Relaxed point defects in Ta3N5 (Cmcm)

Each is one defect in a periodic cell, named by the atoms that it adds and removes. Nearby atoms may have rearranged, and its site needn't be the most stable one. Unless it was free, the lattice is the bulk crystal's, which may come from another functional.

One N vacancy (N49Ta30, charge +3), loosely relaxed in r2SCAN:
79
Lattice="0 -10.2603 0 0 0 10.2961 -9.6818 -5.1302 0" pbc="T T T"
Ta -9.677 -6.833 0.487
Ta -7.743 -11.692 0.63
Ta -3.883 -11.631 0.637
Ta -1.937 -6.564 0.634
Ta -5.793 -6.502 0.625
N -5.831 -12.233 0.756
N -0.003 -7.426 0.755
N -7.72 -7.105 0.774
N -3.854 -7.111 0.761
N -1.961 -1.975 0.77
N -7.791 -9.818 1.223
N -3.874 -9.778 1.231
N -1.896 -4.688 1.224
N -5.823 -4.649 1.227
N -7.737 -12.664 2.603
Ta -7.727 -8.261 2.582
Ta -3.892 -8.245 2.586
N -5.804 -7.571 2.581
N -1.95 -7.517 2.611
Ta -5.81 -3.117 2.585
Ta -1.969 -3.13 2.579
N -3.882 -2.44 2.573
N -0.002 -2.426 2.559
Ta -0.007 -8.094 2.782
N -0.002 -9.749 3.797
N -7.716 -9.762 3.937
N -3.861 -9.764 3.931
N -5.809 -4.634 3.932
N -1.961 -4.629 3.937
N -5.785 -12.214 4.396
N -7.759 -7.092 4.368
N -3.902 -7.084 4.402
N -0.002 -7.03 4.413
N -1.928 -1.961 4.367
Ta -7.667 -11.592 4.55
Ta -3.855 -11.613 4.534
Ta -5.827 -6.483 4.534
Ta -2.016 -6.461 4.545
Ta 0 -1.381 4.459
Ta -7.737 -8.86 5.776
Ta -3.887 -8.885 5.768
Ta -0.002 -8.854 5.77
Ta -5.793 -3.756 5.768
Ta -1.947 -3.732 5.775
N -7.742 -13.406 5.9
N -5.823 -8.276 5.915
N -1.937 -8.273 5.897
N -3.857 -3.144 5.915
N 0 -3.083 5.904
N -0.002 -0.439 6.347
N -7.718 -10.713 6.38
N -3.854 -10.73 6.374
N -5.84 -5.6 6.376
N -1.972 -5.581 6.383
Ta -9.673 -7.082 7.647
N -5.779 -12.929 7.713
Ta -7.647 -12.251 7.691
Ta -3.837 -12.25 7.724
N -7.777 -7.805 7.742
N -3.899 -7.802 7.711
N 0 -7.817 7.666
Ta -5.827 -7.124 7.722
Ta -2.021 -7.116 7.694
N -1.902 -2.673 7.747
N -7.754 -10.773 9.077
N -3.871 -10.753 9.084
N -5.792 -5.622 9.082
N -1.933 -5.641 9.08
N -0.001 -0.423 9.299
Ta -0.006 -8.753 9.41
N -7.728 -13.436 9.49
N -5.807 -8.308 9.533
N -1.957 -8.3 9.49
N -3.879 -3.181 9.536
N -9.68 -8.306 9.559
Ta -7.683 -8.951 9.68
Ta -3.879 -8.91 9.683
Ta -5.812 -3.777 9.682
Ta -2.011 -3.816 9.683

One Ta vacancy (N50Ta29, charge -5), loosely relaxed in r2SCAN:
79
Lattice="0 -10.2603 0 0 0 10.2961 -9.6818 -5.1302 0" pbc="T T T"
Ta -3.86 -11.627 0.611
N 0.001 -6.97 0.572
Ta -9.679 -6.47 0.604
Ta -5.814 -6.498 0.617
N -5.767 -12.256 0.713
Ta -7.798 -11.683 0.71
N -3.914 -7.129 0.703
Ta -1.878 -6.555 0.712
N -7.743 -7.103 0.757
N -1.937 -1.969 0.76
N -7.747 -9.775 1.231
N -3.876 -9.78 1.23
N 0.001 -9.824 1.189
N -5.812 -4.647 1.23
N -1.946 -4.646 1.231
Ta -5.808 -13.322 2.574
N -7.598 -12.491 2.575
Ta -7.773 -8.239 2.575
Ta -3.884 -8.198 2.575
N -5.819 -7.524 2.574
N -2.093 -7.364 2.575
Ta -1.93 -3.111 2.573
N -0.002 -2.485 2.576
N -3.862 -2.404 2.573
N -7.744 -9.774 3.921
N -3.876 -9.779 3.92
N -5.81 -4.647 3.921
N -1.944 -4.645 3.923
N -0.004 -9.822 3.958
N -5.766 -12.255 4.434
Ta -7.8 -11.684 4.439
N -7.745 -7.1 4.389
N -3.918 -7.129 4.444
Ta -1.881 -6.553 4.438
N -1.937 -1.969 4.388
Ta -3.86 -11.626 4.543
Ta -5.818 -6.496 4.536
N -0.002 -6.969 4.574
Ta 0 -1.336 4.551
Ta -0.004 -8.899 5.607
Ta -7.755 -8.941 5.762
Ta -3.878 -8.878 5.761
Ta -5.811 -3.75 5.759
Ta -1.934 -3.813 5.767
N -7.734 -13.431 5.889
N -5.823 -8.304 5.927
N -1.945 -8.307 5.896
N -3.857 -3.174 5.925
N 0.001 -3.215 5.922
N -7.673 -10.749 6.385
N -3.87 -10.747 6.38
N -9.679 -5.618 6.408
N -5.81 -5.615 6.379
N -2.01 -5.622 6.385
N -5.8 -12.987 7.723
N -9.677 -12.861 7.719
Ta -7.761 -12.274 7.723
Ta -3.851 -12.297 7.725
N -3.88 -7.861 7.724
N -7.744 -7.819 7.725
Ta -5.809 -7.166 7.726
Ta -9.671 -7.133 7.726
Ta -1.891 -7.148 7.723
N -1.935 -2.689 7.723
N -9.68 -5.62 9.044
N -7.667 -10.751 9.061
N -3.869 -10.747 9.065
N -5.808 -5.616 9.066
N -2.004 -5.622 9.06
N -5.824 -8.306 9.522
N -3.858 -3.177 9.524
N -0.001 -3.22 9.524
N -7.735 -13.434 9.554
N -1.946 -8.307 9.551
Ta -7.758 -8.94 9.681
Ta -3.88 -8.877 9.683
Ta -1.936 -3.813 9.68
Ta -5.814 -3.75 9.686
Ta -0.004 -8.894 9.837

One Ta vacancy (N50Ta29, charge -4, atomic moments summing to 0.8 μB), loosely relaxed in r2SCAN:
79
Lattice="0 -10.2603 0 0 0 10.2961 -9.6818 -5.1302 0" pbc="T T T"
Ta -3.862 -11.626 0.611
N 0 -6.986 0.581
Ta -9.679 -6.521 0.596
Ta -5.812 -6.496 0.616
N -5.768 -12.254 0.715
Ta -7.793 -11.685 0.714
N -3.914 -7.13 0.702
Ta -1.885 -6.555 0.716
N -7.742 -7.11 0.757
N -1.937 -1.974 0.758
N -7.762 -9.776 1.231
N -3.874 -9.78 1.231
N -0.001 -9.836 1.165
N -5.813 -4.647 1.229
N -1.923 -4.645 1.229
Ta -5.809 -13.325 2.574
N -7.604 -12.498 2.576
Ta -7.759 -8.24 2.576
Ta -3.883 -8.202 2.575
N -5.821 -7.531 2.575
N -2.092 -7.365 2.574
Ta -1.939 -3.111 2.574
N -3.86 -2.41 2.573
N -0.002 -2.449 2.573
N -7.755 -9.773 3.921
N -3.871 -9.778 3.92
N -5.811 -4.647 3.922
N -1.932 -4.642 3.923
N -0.003 -9.833 3.972
N -5.767 -12.254 4.434
Ta -7.794 -11.685 4.437
N -7.746 -7.108 4.39
N -3.917 -7.13 4.446
Ta -1.885 -6.552 4.435
N -1.936 -1.973 4.389
Ta -3.862 -11.624 4.544
Ta -5.815 -6.493 4.537
N -0.002 -6.981 4.574
Ta 0.001 -1.376 4.555
Ta -0.003 -8.868 5.615
Ta -7.74 -8.943 5.765
Ta -3.875 -8.878 5.763
Ta -5.812 -3.754 5.762
Ta -1.946 -3.813 5.768
N -7.732 -13.427 5.891
N -9.68 -8.318 5.93
N -5.823 -8.308 5.929
N -1.947 -8.3 5.898
N -3.858 -3.177 5.925
N -7.681 -10.75 6.385
N -3.868 -10.748 6.379
N -5.815 -5.618 6.379
N -2.007 -5.62 6.385
N 0 -0.464 6.418
N -5.799 -12.984 7.722
N -9.678 -12.877 7.723
Ta -7.753 -12.274 7.723
Ta -3.854 -12.293 7.725
N -3.881 -7.859 7.724
N -7.746 -7.825 7.725
Ta -5.811 -7.164 7.726
Ta -9.672 -7.143 7.722
Ta -1.904 -7.147 7.723
N -1.932 -2.693 7.726
N -9.671 -5.59 9.037
N -7.676 -10.751 9.06
N -3.864 -10.749 9.067
N -5.815 -5.617 9.068
N -2.003 -5.622 9.059
N -5.824 -8.309 9.521
N -1.948 -8.299 9.549
N -3.859 -3.182 9.524
N 0.001 -3.192 9.525
N -7.732 -13.424 9.554
Ta -7.744 -8.941 9.679
Ta -3.878 -8.878 9.681
Ta -5.814 -3.752 9.684
Ta -1.948 -3.814 9.675
Ta -0.005 -8.861 9.814

One interstitial N atom (N51Ta30, charge +3), loosely relaxed in r2SCAN:
81
Lattice="0 -10.2603 0 0 0 10.2961 -9.6818 -5.1302 0" pbc="T T T"
Ta -7.724 -11.81 0.534
Ta -3.867 -11.614 0.619
Ta -5.763 -6.496 0.612
Ta -1.921 -6.484 0.632
Ta -0.033 -1.36 0.595
N -7.747 -7.149 0.707
N -1.939 -1.965 0.745
N -9.673 -12.214 0.78
N -5.788 -12.247 0.758
N -3.858 -7.089 0.75
N -3.878 -9.763 1.226
N -0.016 -9.776 1.205
N -5.8 -4.652 1.209
N -1.93 -4.631 1.227
N -7.62 -9.798 1.46
N -7.742 -12.799 2.574
N -7.028 -10.289 2.569
Ta -0.017 -8.264 2.57
Ta -3.87 -8.22 2.572
Ta -7.789 -7.988 2.568
N -1.942 -7.559 2.571
N -5.802 -7.472 2.571
Ta -5.795 -3.141 2.572
Ta -1.964 -3.093 2.572
N -3.861 -2.428 2.571
N -0.02 -2.327 2.57
N -7.623 -9.804 3.677
N -3.876 -9.765 3.92
N -0.006 -9.777 3.941
N -5.778 -4.652 3.935
N -1.917 -4.632 3.92
N -9.676 -12.215 4.362
N -5.789 -12.249 4.386
N -7.749 -7.156 4.434
N -3.86 -7.09 4.393
N -1.939 -1.966 4.397
Ta -3.87 -11.616 4.528
Ta -5.768 -6.495 4.534
Ta -1.924 -6.485 4.516
Ta -7.729 -11.813 4.609
Ta -0.033 -1.36 4.551
Ta -3.85 -8.893 5.752
Ta -0.031 -8.897 5.774
Ta -5.764 -3.766 5.779
Ta -1.933 -3.761 5.756
N -7.737 -13.372 5.883
Ta -7.72 -8.811 5.897
N -9.669 -8.288 5.917
N -5.785 -8.288 5.919
N -1.92 -8.284 5.911
N -3.863 -3.164 5.926
N -7.776 -10.712 6.302
N -3.867 -10.736 6.366
N -5.816 -5.609 6.38
N -1.921 -5.605 6.363
N -0.006 -0.473 6.388
N -9.643 -12.939 7.721
N -5.832 -12.927 7.72
Ta -7.74 -12.202 7.72
Ta -3.877 -12.25 7.721
N -7.726 -7.903 7.722
N -3.835 -7.789 7.722
Ta -5.7 -7.122 7.723
Ta -1.893 -7.111 7.722
N -1.938 -2.661 7.722
Ta -0.065 -2.002 7.722
N -7.777 -10.711 9.136
N -3.866 -10.736 9.073
N -9.679 -5.601 9.051
N -5.781 -5.606 9.058
N -1.909 -5.605 9.077
Ta -7.726 -8.811 9.545
N -9.671 -8.287 9.53
N -5.788 -8.286 9.526
N -1.922 -8.283 9.532
N -3.864 -3.162 9.518
N -7.737 -13.371 9.558
Ta -3.853 -8.893 9.687
Ta -0.033 -8.894 9.666
Ta -5.765 -3.765 9.663
Ta -1.937 -3.761 9.683

One interstitial N atom (N51Ta30, charge +2, atomic moments summing to 0.7 μB), loosely relaxed in r2SCAN:
81
Lattice="0 -10.2603 0 0 0 10.2961 -9.6818 -5.1302 0" pbc="T T T"
Ta -7.718 -11.74 0.611
Ta -3.861 -11.616 0.619
Ta -5.769 -6.493 0.61
Ta -1.919 -6.489 0.629
Ta -0.021 -1.359 0.604
N -7.744 -7.113 0.737
N -3.859 -7.094 0.746
N -1.938 -1.968 0.742
N -9.674 -12.226 0.781
N -5.789 -12.245 0.755
N -3.863 -9.766 1.223
N -0.034 -9.777 1.211
N -5.774 -4.648 1.209
N -1.934 -4.635 1.224
N -7.74 -9.797 1.394
N -6.939 -10.199 2.534
N -7.742 -12.824 2.571
Ta -0.021 -8.266 2.57
Ta -3.871 -8.226 2.571
Ta -7.769 -8.032 2.576
N -1.951 -7.554 2.572
N -5.795 -7.473 2.574
Ta -5.792 -3.145 2.57
Ta -1.955 -3.098 2.571
N -3.855 -2.421 2.571
N -0.02 -2.341 2.573
N -7.705 -9.824 3.707
N -3.858 -9.766 3.924
N -0.021 -9.781 3.939
N -5.762 -4.649 3.937
N -1.921 -4.635 3.922
N -9.679 -12.23 4.366
N -5.794 -12.243 4.381
N -7.746 -7.128 4.415
N -3.859 -7.094 4.397
N -1.942 -1.97 4.4
Ta -3.869 -11.618 4.528
Ta -5.768 -6.493 4.536
Ta -1.92 -6.487 4.521
Ta -0.028 -1.365 4.543
Ta -7.727 -11.751 4.557
Ta -3.85 -8.89 5.756
Ta -0.013 -8.888 5.77
Ta -5.781 -3.761 5.779
Ta -1.933 -3.763 5.759
N -7.737 -13.373 5.882
Ta -7.722 -8.834 5.857
N -9.665 -8.292 5.908
N -5.79 -8.284 5.912
N -1.921 -8.285 5.918
N -3.865 -3.163 5.926
N -7.765 -10.718 6.304
N -3.869 -10.735 6.368
N -9.673 -5.605 6.384
N -5.823 -5.608 6.381
N -1.926 -5.607 6.367
N -9.65 -12.941 7.723
N -5.824 -12.934 7.721
Ta -3.867 -12.258 7.722
Ta -7.735 -12.22 7.73
N -7.727 -7.917 7.719
N -3.849 -7.797 7.724
Ta -5.732 -7.132 7.725
Ta -1.9 -7.123 7.724
N -1.928 -2.666 7.722
Ta -0.034 -2.005 7.719
N -7.757 -10.719 9.127
N -3.863 -10.735 9.071
N -9.656 -5.604 9.055
N -5.805 -5.606 9.058
N -1.913 -5.606 9.076
N -9.664 -8.288 9.537
N -5.795 -8.284 9.534
N -1.921 -8.285 9.529
N -3.865 -3.163 9.518
N -7.739 -13.369 9.562
Ta -7.73 -8.842 9.595
Ta -3.854 -8.889 9.682
Ta -0.013 -8.888 9.67
Ta -5.785 -3.756 9.662
Ta -1.936 -3.759 9.681

One interstitial Ta atom (N50Ta31, charge +5), loosely relaxed in r2SCAN:
81
Lattice="0 -10.2603 0 0 0 10.2961 -9.6818 -5.1302 0" pbc="T T T"
Ta -7.747 -11.685 0.603
Ta -3.871 -11.643 0.606
Ta -5.743 -6.574 0.564
Ta -1.946 -6.515 0.614
Ta -0.073 -1.443 0.56
N -5.814 -12.273 0.751
N -3.865 -7.093 0.767
N -0.005 -7.149 0.751
N -1.954 -1.956 0.771
N -7.742 -9.779 1.131
N -7.751 -6.827 1.097
N -3.869 -9.792 1.202
N -1.951 -4.661 1.199
N -9.374 -14.935 1.291
N -6.123 -4.674 1.286
Ta -5.769 -13.295 2.569
N -7.755 -12.683 2.571
Ta -7.769 -8.439 2.568
Ta -3.893 -8.3 2.569
Ta -0.06 -8.161 2.568
N -5.799 -7.651 2.571
N -1.958 -7.552 2.569
Ta -7.753 -5.338 2.576
Ta -1.941 -3.173 2.569
N -0.019 -2.555 2.574
N -3.867 -2.45 2.57
N -9.376 -14.94 3.848
N -6.123 -4.679 3.846
N -3.863 -9.792 3.94
N -1.944 -4.661 3.943
N -7.723 -9.777 4.011
N -7.752 -6.832 4.056
N -5.816 -12.279 4.39
N -0.007 -7.153 4.386
N -3.863 -7.094 4.37
N -1.959 -1.961 4.372
Ta -7.749 -11.686 4.54
Ta -3.872 -11.642 4.533
Ta -1.948 -6.515 4.531
Ta -5.744 -6.575 4.577
Ta -0.077 -1.444 4.578
Ta -3.883 -8.927 5.773
Ta -0.009 -8.882 5.788
N -9.638 -8.252 5.845
Ta -1.939 -3.8 5.778
Ta -5.811 -3.749 5.79
N -7.749 -13.397 5.898
Ta -7.753 -8.99 5.862
N -1.947 -8.315 5.893
N -5.857 -8.25 5.853
N -3.868 -3.19 5.896
N -5.724 -5.609 6.347
N -0.095 -0.482 6.347
N -7.775 -10.786 6.416
N -3.928 -10.766 6.378
N -1.901 -5.636 6.383
N -5.807 -13.051 7.717
Ta -7.744 -12.348 7.719
N -0.007 -7.928 7.72
N -7.748 -7.822 7.72
N -3.904 -7.848 7.72
Ta -1.961 -7.172 7.72
Ta -5.797 -7.113 7.716
N -1.908 -2.716 7.719
Ta -3.846 -2.041 7.72
Ta -0.004 -1.982 7.718
N -7.754 -10.787 9.025
N -3.92 -10.763 9.054
N -5.719 -5.609 9.087
N -1.898 -5.635 9.055
N -0.088 -0.481 9.089
N -7.749 -13.4 9.538
N -1.948 -8.318 9.55
N -3.868 -3.186 9.546
Ta -7.751 -8.988 9.568
N -9.639 -8.251 9.594
N -5.86 -8.249 9.589
Ta -3.882 -8.924 9.665
Ta -0.01 -8.879 9.651
Ta -5.815 -3.752 9.65
Ta -1.941 -3.798 9.659

One interstitial Ta atom (N50Ta31, charge +4, atomic moments summing to 0.8 μB), loosely relaxed in r2SCAN:
81
Lattice="0 -10.2603 0 0 0 10.2961 -9.6818 -5.1302 0" pbc="T T T"
Ta -7.747 -11.684 0.598
Ta -3.857 -11.645 0.603
Ta -5.762 -6.549 0.588
Ta -1.96 -6.51 0.611
Ta -0.049 -1.423 0.592
N -5.812 -12.255 0.754
N -3.875 -7.106 0.763
N -0.012 -7.125 0.758
N -1.943 -1.963 0.769
N -7.744 -9.78 1.131
N -7.747 -6.808 1.112
N -3.848 -9.798 1.2
N -1.971 -4.663 1.198
N -9.428 -14.917 1.28
N -6.067 -4.659 1.277
Ta -5.754 -13.28 2.567
N -7.755 -12.756 2.569
Ta -7.757 -8.425 2.568
Ta -3.901 -8.309 2.57
Ta -0.078 -8.137 2.569
N -5.791 -7.73 2.572
N -1.969 -7.53 2.57
Ta -7.76 -5.244 2.58
Ta -1.933 -3.173 2.569
N -0.024 -2.621 2.572
N -3.86 -2.428 2.569
N -9.419 -14.916 3.861
N -3.837 -9.799 3.942
N -6.072 -4.663 3.858
N -1.973 -4.664 3.945
N -7.727 -9.779 4.013
N -7.75 -6.815 4.045
N -5.813 -12.26 4.383
N -3.876 -7.107 4.376
N -0.013 -7.127 4.377
N -1.946 -1.968 4.371
Ta -7.75 -11.687 4.544
Ta -3.859 -11.645 4.536
Ta -1.964 -6.511 4.533
Ta -0.053 -1.426 4.549
Ta -5.765 -6.552 4.553
Ta -3.893 -8.921 5.768
Ta -0.02 -8.895 5.785
N -9.636 -8.259 5.847
Ta -5.804 -3.762 5.784
Ta -1.929 -3.794 5.774
N -7.749 -13.406 5.889
Ta -7.754 -8.998 5.863
N -5.86 -8.26 5.858
N -1.949 -8.314 5.895
N -3.867 -3.188 5.897
N -0.071 -0.49 6.348
N -7.775 -10.797 6.415
N -3.934 -10.764 6.38
N -5.754 -5.617 6.351
N -1.895 -5.632 6.385
N -5.807 -13.05 7.717
Ta -7.746 -12.362 7.718
N -0.008 -7.927 7.717
N -7.749 -7.841 7.721
N -3.902 -7.844 7.719
Ta -1.958 -7.172 7.719
Ta -9.679 -7.124 7.721
Ta -5.803 -7.127 7.718
N -1.909 -2.71 7.719
Ta -3.849 -2.04 7.719
N -7.753 -10.8 9.023
N -3.92 -10.762 9.053
N -5.751 -5.617 9.085
N -1.899 -5.632 9.053
N -0.05 -0.49 9.088
N -7.75 -13.407 9.547
N -1.949 -8.317 9.545
N -3.866 -3.187 9.544
Ta -7.751 -8.998 9.566
N -9.636 -8.262 9.59
N -5.863 -8.26 9.586
Ta -3.893 -8.919 9.669
Ta -0.019 -8.892 9.657
Ta -5.806 -3.761 9.651
Ta -1.93 -3.792 9.661

N in place of one Ta atom (N51Ta29, charge -2), loosely relaxed in r2SCAN:
80
Lattice="0 -10.2603 0 0 0 10.2961 -9.6818 -5.1302 0" pbc="T T T"
Ta -3.865 -11.609 0.605
N 0 -7.061 0.631
Ta -9.674 -6.614 0.606
Ta -5.804 -6.48 0.607
N -5.769 -12.239 0.696
Ta -7.781 -11.677 0.715
N -3.909 -7.117 0.685
Ta -1.895 -6.543 0.718
N -7.738 -7.099 0.758
N -1.935 -1.963 0.757
N -7.762 -9.768 1.217
N -3.87 -9.766 1.227
N -5.817 -4.633 1.224
N -1.922 -4.635 1.215
N -0.006 -9.81 1.399
Ta -5.794 -13.32 2.571
N -7.574 -12.474 2.572
N -0.004 -9.16 2.576
Ta -7.734 -8.246 2.57
Ta -3.894 -8.194 2.573
N -9.679 -7.579 2.559
N -5.821 -7.519 2.57
N -2.119 -7.335 2.571
Ta -1.954 -3.117 2.569
N -3.855 -2.4 2.57
N -0.011 -9.822 3.711
N -7.754 -9.766 3.926
N -3.868 -9.764 3.918
N -5.811 -4.631 3.921
N -1.916 -4.634 3.927
N -5.768 -12.235 4.442
Ta -7.78 -11.677 4.426
N -7.744 -7.089 4.372
Ta -1.897 -6.541 4.423
N -1.931 -1.957 4.376
Ta -3.864 -11.608 4.542
N -3.913 -7.116 4.452
N -0.002 -7.068 4.528
Ta -5.81 -6.476 4.542
Ta -9.677 -6.596 4.574
Ta -0.005 -8.751 5.713
Ta -7.749 -8.936 5.772
Ta -3.892 -8.865 5.761
Ta -1.939 -3.804 5.775
Ta -5.796 -3.736 5.76
N -7.727 -13.42 5.891
N -9.678 -8.278 5.9
N -5.834 -8.298 5.936
N -1.951 -8.295 5.897
N -3.845 -3.173 5.932
N -9.672 -5.564 6.279
N -7.719 -10.743 6.382
N -3.869 -10.733 6.373
N -5.81 -5.6 6.375
N -1.974 -5.614 6.381
N -9.681 -12.94 7.696
N -5.797 -12.945 7.72
Ta -7.723 -12.254 7.721
Ta -3.837 -12.267 7.723
N -7.775 -7.773 7.724
N -3.88 -7.828 7.723
Ta -5.821 -7.139 7.723
Ta -1.935 -7.123 7.719
Ta -9.666 -7.04 7.738
N -1.9 -2.641 7.721
N -7.701 -10.746 9.054
N -3.856 -10.736 9.066
N -5.815 -5.602 9.065
N -1.974 -5.616 9.055
N -9.671 -5.569 9.156
N -7.742 -13.422 9.545
N -9.68 -8.28 9.534
N -5.829 -8.305 9.506
N -1.938 -8.295 9.542
N -3.852 -3.181 9.506
Ta -7.743 -8.936 9.666
Ta -3.886 -8.866 9.675
Ta -1.948 -3.805 9.663
Ta -5.806 -3.737 9.678
Ta -0.007 -8.785 9.793

N in place of one Ta atom (N51Ta29, charge -4), loosely relaxed in r2SCAN:
80
Lattice="0 -10.2603 0 0 0 10.2961 -9.6818 -5.1302 0" pbc="T T T"
Ta -3.861 -11.608 0.601
N -0.004 -7.052 0.634
Ta -9.678 -6.557 0.602
Ta -5.81 -6.477 0.607
N -5.77 -12.237 0.695
Ta -7.789 -11.673 0.709
N -3.909 -7.115 0.675
Ta -1.894 -6.529 0.712
N -7.724 -7.097 0.772
N -1.945 -1.953 0.772
N -7.765 -9.77 1.222
N -3.855 -9.763 1.227
N -5.809 -4.631 1.227
N -1.916 -4.63 1.218
N -9.667 -14.943 1.383
Ta -5.8 -13.313 2.572
N -7.566 -12.452 2.573
N -0.065 -9.139 2.583
Ta -7.748 -8.224 2.571
Ta -3.888 -8.187 2.569
N -9.677 -7.561 2.56
N -5.805 -7.527 2.57
N -2.142 -7.279 2.57
Ta -1.946 -3.089 2.574
N -3.865 -2.414 2.572
N -0.013 -9.836 3.742
N -7.775 -9.773 3.919
N -3.885 -9.763 3.913
N -5.808 -4.632 3.919
N -1.904 -4.633 3.922
N -5.767 -12.235 4.45
Ta -7.786 -11.678 4.432
N -7.731 -7.094 4.365
Ta -1.898 -6.535 4.43
N -1.94 -1.956 4.37
Ta -3.859 -11.606 4.541
N -3.913 -7.114 4.463
N -0.005 -7.069 4.516
Ta -5.816 -6.476 4.536
Ta -9.674 -6.521 4.585
Ta -0.008 -8.805 5.642
Ta -7.754 -8.937 5.759
Ta -3.891 -8.867 5.756
Ta -1.927 -3.798 5.762
Ta -5.798 -3.737 5.761
N -7.725 -13.423 5.885
N -9.674 -8.292 5.914
N -5.832 -8.305 5.931
N -1.956 -8.295 5.897
N -3.845 -3.173 5.926
N -9.664 -5.577 6.329
N -7.713 -10.745 6.386
N -3.846 -10.737 6.378
N -5.812 -5.604 6.377
N -1.969 -5.609 6.385
N -5.798 -12.966 7.721
N -9.678 -12.923 7.679
Ta -7.748 -12.278 7.714
Ta -3.832 -12.276 7.72
N -7.757 -7.807 7.73
N -3.882 -7.838 7.72
Ta -9.658 -7.075 7.741
Ta -5.82 -7.145 7.722
Ta -1.91 -7.148 7.708
N -1.913 -2.667 7.727
N -7.703 -10.747 9.054
N -3.868 -10.736 9.062
N -9.656 -5.58 9.121
N -5.827 -5.605 9.062
N -1.972 -5.611 9.05
N -7.741 -13.42 9.547
N -9.677 -8.287 9.536
N -5.823 -8.307 9.514
N -1.937 -8.29 9.53
N -3.854 -3.179 9.517
Ta -7.744 -8.938 9.672
Ta -3.878 -8.863 9.676
Ta -1.941 -3.807 9.664
Ta -5.812 -3.736 9.677
Ta -0.01 -8.839 9.854

N in place of one Ta atom (N51Ta29, charge -6), loosely relaxed in r2SCAN:
80
Lattice="0 -10.2603 0 0 0 10.2961 -9.6818 -5.1302 0" pbc="T T T"
N -9.653 -12.118 0.497
Ta -3.849 -11.676 0.576
Ta -1.884 -6.553 0.646
Ta -9.653 -6.471 0.601
Ta -5.787 -6.516 0.635
N -5.763 -12.298 0.706
Ta -7.796 -11.704 0.697
N -3.891 -7.146 0.735
N -1.92 -1.908 0.745
N -7.722 -7.126 0.751
N -9.599 -14.959 1.19
N -7.748 -9.795 1.229
N -3.985 -9.84 1.192
N -5.805 -4.664 1.232
N -1.965 -4.553 1.173
Ta -5.804 -13.331 2.573
N -7.589 -12.496 2.574
Ta -3.937 -8.386 2.576
Ta -7.769 -8.261 2.573
N -2.047 -7.952 2.576
N -9.669 -7.605 2.573
N -5.827 -7.534 2.573
N -1.717 -6.57 2.574
Ta -1.925 -3.112 2.571
N -3.853 -2.411 2.572
N -7.741 -9.795 3.922
N -5.803 -4.666 3.917
N -9.603 -14.961 3.961
N -4 -9.841 3.959
N -1.943 -4.551 3.973
N -5.762 -12.3 4.439
N -7.723 -7.127 4.394
N -3.894 -7.148 4.412
N -1.92 -1.904 4.399
Ta -7.792 -11.705 4.456
Ta -1.88 -6.556 4.503
Ta -5.788 -6.515 4.516
Ta -3.849 -11.677 4.574
Ta -9.656 -6.474 4.55
N -9.652 -12.117 4.651
Ta -9.662 -14.028 5.601
Ta -7.737 -8.948 5.758
Ta -3.879 -8.891 5.766
Ta -5.798 -3.773 5.759
Ta -1.905 -3.816 5.776
N -7.711 -13.459 5.908
N -9.656 -8.35 5.926
N -5.809 -8.309 5.925
N -1.941 -8.33 5.906
N -3.843 -3.187 5.934
N -7.634 -10.759 6.388
N -3.846 -10.755 6.392
N -9.65 -5.621 6.405
N -5.781 -5.634 6.375
N -1.969 -5.62 6.412
N -5.786 -13.002 7.722
N -9.657 -12.871 7.72
Ta -7.732 -12.287 7.723
N -3.874 -7.884 7.724
N -7.72 -7.831 7.726
Ta -5.793 -7.173 7.726
Ta -1.863 -7.183 7.724
Ta -9.649 -7.123 7.724
N -1.912 -2.634 7.722
Ta -3.829 -2.038 7.719
N -3.855 -10.757 9.047
N -9.655 -5.623 9.04
N -1.958 -5.62 9.033
N -7.628 -10.76 9.054
N -5.78 -5.634 9.068
N -7.714 -13.459 9.537
N -9.656 -8.351 9.52
N -5.808 -8.31 9.525
N -1.943 -8.329 9.541
N -3.845 -3.187 9.509
Ta -7.74 -8.948 9.681
Ta -3.88 -8.896 9.678
Ta -5.801 -3.771 9.683
Ta -1.907 -3.812 9.664
Ta -9.665 -14.025 9.847
